Relaxed structures: RuPt8

In RuPt8, one Pt atom in 24 (next to 10 Pt and 2 Ru) was replaced by Rh or Pd. All runs used one cell of 27 atoms, in which the atoms and the lattice relaxed.

RuPt8 (I4/mmm), relaxed in r2SCAN+SOC:
{"group": "I4/mmm", "cell": {"a": 8.339, "c": 3.907}, "sites": [["Pt", "8h", 0.1639, 0.1639, 0.5], ["Pt", "8i", 0, 0.3301, 0], ["Ru", "2a", 0, 0, 0]]}

RuPt8 (I4/mmm), relaxed in HSE06:
{"group": "I4/mmm", "cell": {"a": 8.344, "c": 3.861}, "sites": [["Pt", "8h", 0.1638, 0.1638, 0.5], ["Pt", "8i", 0, 0.3294, 0], ["Ru", "2a", 0, 0, 0]]}

RuPt8 (I4/mmm), relaxed in HISS:
{"group": "I4/mmm", "cell": {"a": 8.352, "c": 3.826}, "sites": [["Pt", "8h", 0.1637, 0.1637, 0.5], ["Pt", "8i", 0, 0.3293, 0], ["Ru", "2a", 0, 0, 0]]}

Rh substituting for Pt (next to 10 Pt and 2 Ru) in RuPt8 (I4/mmm), 1 in 24, relaxed in r2SCAN:
{"group": "Fmm2", "cell": {"a": 11.694, "b": 11.789, "c": 11.778}, "sites": [["Pt", "4a", 0, 0, 0.664], ["Pt", "8c", 0, 0.1635, 0.4991], ["Pt", "8c", 0, 0.1639, 0.166], ["Pt", "8c", 0, 0.1653, 0.8349], ["Pt", "8d", 0.1661, 0, 0.1646], ["Pt", "8d", 0.1666, 0, 0.836], ["Pt", "16e", 0.1659, 0.1641, 0.3348], ["Pt", "16e", 0.1666, 0.1651, 0.6651], ["Pt", "16e", 0.1668, 0.1638, 0], ["Rh", "4a", 0, 0, 0.3384], ["Ru", "4a", 0, 0, 0.0001], ["Ru", "8d", 0.1649, 0, 0.4983]]}

Rh substituting for Pt (next to 10 Pt and 2 Ru) in RuPt8 (I4/mmm), 1 in 24, relaxed in PBEsol:
{"group": "Fmm2", "cell": {"a": 11.639, "b": 11.719, "c": 11.708}, "sites": [["Pt", "4a", 0, 0, 0.6641], ["Pt", "8c", 0, 0.1635, 0.4991], ["Pt", "8c", 0, 0.1641, 0.166], ["Pt", "8c", 0, 0.1654, 0.8348], ["Pt", "8d", 0.1661, 0, 0.1647], ["Pt", "8d", 0.1666, 0, 0.8359], ["Pt", "16e", 0.1659, 0.1643, 0.3347], ["Pt", "16e", 0.1666, 0.1652, 0.6652], ["Pt", "16e", 0.1667, 0.1639, 0], ["Rh", "4a", 0, 0, 0.3379], ["Ru", "4a", 0, 0, 0.0001], ["Ru", "8d", 0.1651, 0, 0.4985]]}

Rh substituting for Pt (next to 10 Pt and 2 Ru) in RuPt8 (I4/mmm), 1 in 24, relaxed in r2SCAN+SOC:
{"group": "Fmm2", "cell": {"a": 11.711, "b": 11.779, "c": 11.773}, "sites": [["Pt", "4a", 0, 0, 0.6639], ["Pt", "8c", 0, 0.1634, 0.4992], ["Pt", "8c", 0, 0.1639, 0.166], ["Pt", "8c", 0, 0.1653, 0.8349], ["Pt", "8d", 0.1662, 0, 0.1645], ["Pt", "8d", 0.1665, 0, 0.836], ["Pt", "16e", 0.1659, 0.1641, 0.3348], ["Pt", "16e", 0.1666, 0.1651, 0.6651], ["Pt", "16e", 0.1668, 0.1637, 0], ["Rh", "4a", 0, 0, 0.3383], ["Ru", "4a", 0, 0, 0.0001], ["Ru", "8d", 0.165, 0, 0.4985]]}

Rh substituting for Pt (next to 10 Pt and 2 Ru) in RuPt8 (I4/mmm), 1 in 24, relaxed in HSE06:
{"group": "Fmm2", "cell": {"a": 11.602, "b": 11.778, "c": 11.758}, "sites": [["Pt", "4a", 0, 0, 0.6641], ["Pt", "8c", 0, 0.163, 0.4989], ["Pt", "8c", 0, 0.1635, 0.1658], ["Pt", "8c", 0, 0.1654, 0.8352], ["Pt", "8d", 0.1663, 0, 0.8361], ["Pt", "8d", 0.1663, 0, 0.1645], ["Pt", "16e", 0.1661, 0.1636, 0.3351], ["Pt", "16e", 0.1665, 0.1648, 0.6649], ["Pt", "16e", 0.1667, 0.1637, 0], ["Rh", "4a", 0, 0, 0.3386], ["Ru", "4a", 0, 0, 0.0001], ["Ru", "8d", 0.1651, 0, 0.4982]]}

Rh substituting for Pt (next to 10 Pt and 2 Ru) in RuPt8 (I4/mmm), 1 in 24, relaxed in HISS:
{"group": "Fmm2", "cell": {"a": 11.557, "b": 11.756, "c": 11.735}, "sites": [["Pt", "4a", 0, 0, 0.6636], ["Pt", "8c", 0, 0.1622, 0.4987], ["Pt", "8c", 0, 0.1633, 0.1663], ["Pt", "8c", 0, 0.1655, 0.835], ["Pt", "8d", 0.1664, 0, 0.8364], ["Pt", "8d", 0.1665, 0, 0.1641], ["Pt", "16e", 0.1662, 0.1635, 0.3351], ["Pt", "16e", 0.1665, 0.1649, 0.6649], ["Pt", "16e", 0.1666, 0.1637, 0.9999], ["Rh", "4a", 0, 0, 0.3385], ["Ru", "4a", 0, 0, 0.0001], ["Ru", "8d", 0.1659, 0, 0.4986]]}

Pd substituting for Pt (next to 10 Pt and 2 Ru) in RuPt8 (I4/mmm), 1 in 24, relaxed in r2SCAN:
{"group": "Fmm2", "cell": {"a": 11.685, "b": 11.815, "c": 11.79}, "sites": [["Pd", "4a", 0, 0, 0.3345], ["Pt", "4a", 0, 0, 0.6637], ["Pt", "8c", 0, 0.1626, 0.4995], ["Pt", "8c", 0, 0.165, 0.1651], ["Pt", "8c", 0, 0.1655, 0.835], ["Pt", "8d", 0.1665, 0, 0.1641], ["Pt", "8d", 0.1669, 0, 0.8363], ["Pt", "16e", 0.1664, 0.1645, 0.3351], ["Pt", "16e", 0.1665, 0.1643, 0.9999], ["Pt", "16e", 0.1666, 0.1652, 0.6651], ["Ru", "4a", 0, 0, 0.0009], ["Ru", "8d", 0.1669, 0, 0.5]]}

Pd substituting for Pt (next to 10 Pt and 2 Ru) in RuPt8 (I4/mmm), 1 in 24, relaxed in PBEsol:
{"group": "Fmm2", "cell": {"a": 11.636, "b": 11.736, "c": 11.72}, "sites": [["Pd", "4a", 0, 0, 0.3346], ["Pt", "4a", 0, 0, 0.6639], ["Pt", "8c", 0, 0.1629, 0.4995], ["Pt", "8c", 0, 0.1651, 0.1653], ["Pt", "8c", 0, 0.1656, 0.8349], ["Pt", "8d", 0.1665, 0, 0.1642], ["Pt", "8d", 0.1669, 0, 0.8361], ["Pt", "16e", 0.1664, 0.1647, 0.335], ["Pt", "16e", 0.1665, 0.1644, 0.9999], ["Pt", "16e", 0.1666, 0.1653, 0.6653], ["Ru", "4a", 0, 0, 0.0007], ["Ru", "8d", 0.1669, 0, 0.5001]]}

Pd substituting for Pt (next to 10 Pt and 2 Ru) in RuPt8 (I4/mmm), 1 in 24, relaxed in r2SCAN+SOC:
{"group": "Fmm2", "cell": {"a": 11.711, "b": 11.8, "c": 11.781}, "sites": [["Pd", "4a", 0, 0, 0.3342], ["Pt", "4a", 0, 0, 0.6638], ["Pt", "8c", 0, 0.1625, 0.4995], ["Pt", "8c", 0, 0.1652, 0.1651], ["Pt", "8c", 0, 0.1655, 0.835], ["Pt", "8d", 0.1666, 0, 0.1639], ["Pt", "8d", 0.167, 0, 0.8364], ["Pt", "16e", 0.1664, 0.1646, 0.3351], ["Pt", "16e", 0.1665, 0.1643, 0.9999], ["Pt", "16e", 0.1666, 0.1652, 0.6652], ["Ru", "4a", 0, 0, 0.0008], ["Ru", "8d", 0.1671, 0, 0.5003]]}

Pd substituting for Pt (next to 10 Pt and 2 Ru) in RuPt8 (I4/mmm), 1 in 24, relaxed in HSE06:
{"group": "Fmm2", "cell": {"a": 11.563, "b": 11.822, "c": 11.788}, "sites": [["Pd", "4a", 0, 0, 0.3348], ["Pt", "4a", 0, 0, 0.6631], ["Pt", "8c", 0, 0.1627, 0.4994], ["Pt", "8c", 0, 0.1645, 0.1649], ["Pt", "8c", 0, 0.165, 0.8353], ["Pt", "8d", 0.1664, 0, 0.1642], ["Pt", "8d", 0.1671, 0, 0.8365], ["Pt", "16e", 0.1664, 0.1644, 0.3355], ["Pt", "16e", 0.1664, 0.1642, 0], ["Pt", "16e", 0.1666, 0.1649, 0.6649], ["Ru", "4a", 0, 0, 0.001], ["Ru", "8d", 0.1667, 0, 0.4997]]}

Pd substituting for Pt (next to 10 Pt and 2 Ru) in RuPt8 (I4/mmm), 1 in 24, relaxed in HISS:
{"group": "Fmm2", "cell": {"a": 11.474, "b": 11.836, "c": 11.779}, "sites": [["Pd", "4a", 0, 0, 0.335], ["Pt", "4a", 0, 0, 0.6624], ["Pt", "8c", 0, 0.1629, 0.4993], ["Pt", "8c", 0, 0.1643, 0.1649], ["Pt", "8c", 0, 0.1647, 0.8354], ["Pt", "8d", 0.1663, 0, 0.1643], ["Pt", "8d", 0.1672, 0, 0.8367], ["Pt", "16e", 0.1664, 0.1646, 0.3356], ["Pt", "16e", 0.1664, 0.164, 0], ["Pt", "16e", 0.1666, 0.1648, 0.6648], ["Ru", "4a", 0, 0, 0.001], ["Ru", "8d", 0.1664, 0, 0.4994]]}
